Relaxed structures from a DFT study of Al(CH3)2Cl2 adsorbed on Al/Ni-terminated NiAl(110)

They can include metastable forms and reference structures, such as a clean host or a free molecule. Learned potentials proposed many of the starting structures, and made any amorphous part.

A slab (Al33C2Cl2H6Ni32), relaxed in rev-vdW-DF2 with the first 32 atoms held:
75
Lattice="9.9787 0 0 -3.3262 9.408 0 0 0 25" pbc="T T F"
Ni 0 0 6
Al 2.495 0 6
Ni 4.989 0 6
Al 7.484 0 6
Al -0.832 2.352 6
Ni 1.663 2.352 6
Al 4.158 2.352 6
Ni 6.652 2.352 6
Ni -1.663 4.704 6
Al 0.832 4.704 6
Ni 3.326 4.704 6
Al 5.821 4.704 6
Al -2.495 7.056 6
Ni 0 7.056 6
Al 2.495 7.056 6
Ni 4.989 7.056 6
Al 0.832 1.176 8.037
Ni 3.326 1.176 8.037
Al 5.821 1.176 8.037
Ni 8.316 1.176 8.037
Ni 0 3.528 8.037
Al 2.495 3.528 8.037
Ni 4.989 3.528 8.037
Al 7.484 3.528 8.037
Al -0.832 5.88 8.037
Ni 1.663 5.88 8.037
Al 4.158 5.88 8.037
Ni 6.653 5.88 8.037
Ni -1.663 8.232 8.037
Al 0.832 8.232 8.037
Ni 3.326 8.232 8.037
Al 5.821 8.232 8.037
Ni 4.987 -0.001 10.014
Al 4.157 2.356 10.042
Ni 6.65 2.354 10.022
Ni -1.663 4.707 10.014
Al 0.833 4.705 10.045
Ni 3.326 4.705 10.015
Al 5.818 4.704 10.043
Ni 0.005 7.053 10.018
Al 2.494 7.055 10.046
Ni 0 -0.001 10.087
Al 2.495 0 10.053
Al 7.483 0 10.053
Ni 1.649 2.334 10.067
Al -0.832 2.354 10.053
Al -2.495 7.056 10.053
Ni 5.002 7.076 10.066
Ni 3.336 1.189 11.95
Ni 8.313 1.178 11.957
Ni 0 3.542 11.956
Ni 4.993 3.526 11.966
Ni 1.654 5.887 11.969
Ni 6.643 5.868 11.951
Ni -1.67 8.236 11.951
Ni 3.313 8.228 11.956
Al 5.817 1.172 12.148
Al 2.503 3.548 12.139
Al 7.487 3.533 12.148
Al 4.143 5.866 12.14
Al -0.84 5.886 12.154
Al 0.823 8.238 12.154
Al 0.831 1.19 12.336
Al 5.807 8.229 12.338
Cl 1.137 1.348 14.736
H 7.6 1.695 14.665
Cl 5.76 7.898 14.741
C 7.81 1.549 15.738
Al 9.391 0.425 15.976
H 6.914 1.097 16.192
H 7.947 2.547 16.186
H -2.224 8.639 17.504
C -3.112 9.269 17.663
H 0.526 0.729 18.265
H 6.152 8.69 18.27

A slab (Al33C2Cl2H6Ni32), relaxed in rev-vdW-DF2 with the first 32 atoms held:
75
Lattice="9.9787 0 0 -3.3262 9.408 0 0 0 25" pbc="T T F"
Ni 0 0 6
Al 2.495 0 6
Ni 4.989 0 6
Al 7.484 0 6
Al -0.832 2.352 6
Ni 1.663 2.352 6
Al 4.158 2.352 6
Ni 6.652 2.352 6
Ni -1.663 4.704 6
Al 0.832 4.704 6
Ni 3.326 4.704 6
Al 5.821 4.704 6
Al -2.495 7.056 6
Ni 0 7.056 6
Al 2.495 7.056 6
Ni 4.989 7.056 6
Al 0.832 1.176 8.037
Ni 3.326 1.176 8.037
Al 5.821 1.176 8.037
Ni 8.316 1.176 8.037
Ni 0 3.528 8.037
Al 2.495 3.528 8.037
Ni 4.989 3.528 8.037
Al 7.484 3.528 8.037
Al -0.832 5.88 8.037
Ni 1.663 5.88 8.037
Al 4.158 5.88 8.037
Ni 6.653 5.88 8.037
Ni -1.663 8.232 8.037
Al 0.832 8.232 8.037
Ni 3.326 8.232 8.037
Al 5.821 8.232 8.037
Al 2.486 0.005 10.04
Ni 4.986 -0.001 10.021
Ni 6.651 2.336 10.008
Al 5.82 4.708 10.035
Al -2.491 7.061 10.047
Ni 0.01 7.069 10.017
Al 2.502 7.06 10.042
Ni 4.998 7.057 10.025
Al 4.149 9.398 10.037
Ni 6.642 9.407 10.019
Al -0.823 2.366 10.082
Ni 1.664 2.377 10.099
Al 4.152 2.351 10.055
Ni -1.659 4.702 10.062
Al 0.819 4.694 10.097
Ni 3.314 4.694 10.063
Ni 8.273 1.132 11.946
Ni 4.99 3.545 11.944
Ni 3.305 1.169 11.959
Ni 1.681 5.927 11.962
Ni 6.658 5.88 11.964
Ni -1.664 8.242 11.973
Ni 3.321 8.239 11.973
Al 0.814 1.141 12.125
Ni -0.021 3.537 12.094
Al 7.428 3.516 12.108
Al -0.83 5.928 12.12
Al 4.174 5.903 12.149
Al 5.799 1.182 12.162
Al 5.821 8.226 12.17
Al 0.828 8.253 12.162
Al 2.509 3.551 12.317
Cl -0.564 3.416 14.476
Cl 2.862 3.454 14.705
H 1.44 6.557 14.669
C 1.063 6.256 15.662
H 0.059 6.696 15.784
Al 1.039 4.309 15.858
H 1.722 6.724 16.413
H 0.962 2.231 17.378
C 0.946 3.319 17.539
H 0.023 3.561 18.089
H 1.793 3.572 18.196

A slab (Al33C2Cl2H6Ni32), relaxed in rev-vdW-DF2 with the first 32 atoms held:
75
Lattice="9.9787 0 0 -3.3262 9.408 0 0 0 25" pbc="T T F"
Ni 0 0 6
Al 2.495 0 6
Ni 4.989 0 6
Al 7.484 0 6
Al -0.832 2.352 6
Ni 1.663 2.352 6
Al 4.158 2.352 6
Ni 6.652 2.352 6
Ni -1.663 4.704 6
Al 0.832 4.704 6
Ni 3.326 4.704 6
Al 5.821 4.704 6
Al -2.495 7.056 6
Ni 0 7.056 6
Al 2.495 7.056 6
Ni 4.989 7.056 6
Al 0.832 1.176 8.037
Ni 3.326 1.176 8.037
Al 5.821 1.176 8.037
Ni 8.316 1.176 8.037
Ni 0 3.528 8.037
Al 2.495 3.528 8.037
Ni 4.989 3.528 8.037
Al 7.484 3.528 8.037
Al -0.832 5.88 8.037
Ni 1.663 5.88 8.037
Al 4.158 5.88 8.037
Ni 6.653 5.88 8.037
Ni -1.663 8.232 8.037
Al 0.832 8.232 8.037
Ni 3.326 8.232 8.037
Al 5.821 8.232 8.037
Ni 4.996 0.008 10.05
Al -0.832 2.353 10.045
Ni 1.668 2.361 10.05
Ni -1.661 4.708 10.02
Al 5.827 4.713 10.035
Ni -0.002 7.054 10.02
Al 2.496 7.056 10.045
Ni 4.993 7.06 10.02
Al -0.839 9.398 10.033
Ni 6.651 9.406 10.02
Al 7.482 0.001 10.053
Ni 6.646 2.34 10.06
Al 4.159 2.354 10.068
Al 0.833 4.703 10.053
Ni 3.317 4.694 10.06
Al -2.495 7.056 10.053
Ni 3.3 1.14 11.933
Ni 5.017 3.567 11.937
Ni 8.307 1.18 11.959
Ni 0.007 3.526 11.962
Ni 1.67 5.874 11.959
Ni 6.654 5.883 11.972
Ni -1.665 8.23 11.97
Ni 3.321 8.238 11.962
Al 0.812 1.168 12.143
Al 7.504 3.543 12.147
Al 4.165 5.904 12.147
Al 0.83 8.211 12.143
Al -0.825 5.878 12.165
Al 5.816 8.237 12.165
Al 5.799 1.182 12.32
Al 2.507 3.509 12.319
Cl 5.778 1.425 14.727
Cl 2.743 3.571 14.727
H -0.866 9.363 14.75
C 2.676 0.26 15.786
Al 3.803 1.852 15.895
H 1.71 0.432 16.288
H -0.166 8.813 16.287
H 5.042 3.614 17.305
C 4.423 2.73 17.524
H 5.028 2.044 18.138
H 3.575 3.063 18.143

A slab (Al33C2Cl2H6Ni32), relaxed in rev-vdW-DF2 with the first 32 atoms held:
75
Lattice="9.9787 0 0 -3.3262 9.408 0 0 0 25" pbc="T T F"
Ni 0 0 6
Al 2.495 0 6
Ni 4.989 0 6
Al 7.484 0 6
Al -0.832 2.352 6
Ni 1.663 2.352 6
Al 4.158 2.352 6
Ni 6.652 2.352 6
Ni -1.663 4.704 6
Al 0.832 4.704 6
Ni 3.326 4.704 6
Al 5.821 4.704 6
Al -2.495 7.056 6
Ni 0 7.056 6
Al 2.495 7.056 6
Ni 4.989 7.056 6
Al 0.832 1.176 8.037
Ni 3.326 1.176 8.037
Al 5.821 1.176 8.037
Ni 8.316 1.176 8.037
Ni 0 3.528 8.037
Al 2.495 3.528 8.037
Ni 4.989 3.528 8.037
Al 7.484 3.528 8.037
Al -0.832 5.88 8.037
Ni 1.663 5.88 8.037
Al 4.158 5.88 8.037
Ni 6.653 5.88 8.037
Ni -1.663 8.232 8.037
Al 0.832 8.232 8.037
Ni 3.326 8.232 8.037
Al 5.821 8.232 8.037
Al 2.489 0.001 10.045
Al 4.159 2.351 10.04
Ni 3.338 4.713 10.02
Al 5.829 4.702 10.045
Ni 4.985 7.047 10.02
Al -2.494 7.056 10.041
Ni 0.003 7.065 10.024
Al 2.494 7.055 10.028
Ni 1.653 9.4 10.024
Al 7.49 0.009 10.083
Ni 9.96 0.002 10.056
Ni 6.662 2.337 10.056
Al -0.83 2.351 10.12
Ni 1.655 2.364 10.061
Ni -1.643 4.702 10.053
Al 0.827 4.693 10.084
Ni 3.315 1.181 11.97
Ni 5.004 3.521 11.969
Ni 1.695 5.921 11.957
Ni 6.666 5.875 11.972
Ni -1.673 8.235 11.975
Ni 3.296 8.188 11.954
Al 0.856 1.152 12.115
Al 5.771 1.159 12.131
Ni 8.292 1.154 12.103
Al 2.552 3.546 12.121
Al 7.465 3.548 12.105
Ni 0.019 3.555 12.107
Al -0.827 5.927 12.135
Al 5.821 8.18 12.127
Al 4.175 5.869 12.179
Al 0.817 8.242 12.181
Cl 8.136 0.892 14.491
Cl 0.376 3.604 14.492
H 6.863 4.282 14.796
Al 8.694 2.698 15.804
C 7.189 3.954 15.798
H 6.307 3.511 16.288
H 7.454 4.868 16.357
H 0.401 1.29 17.144
C -0.419 1.977 17.4
H 8.842 1.419 18.023
H 0.002 2.78 18.025
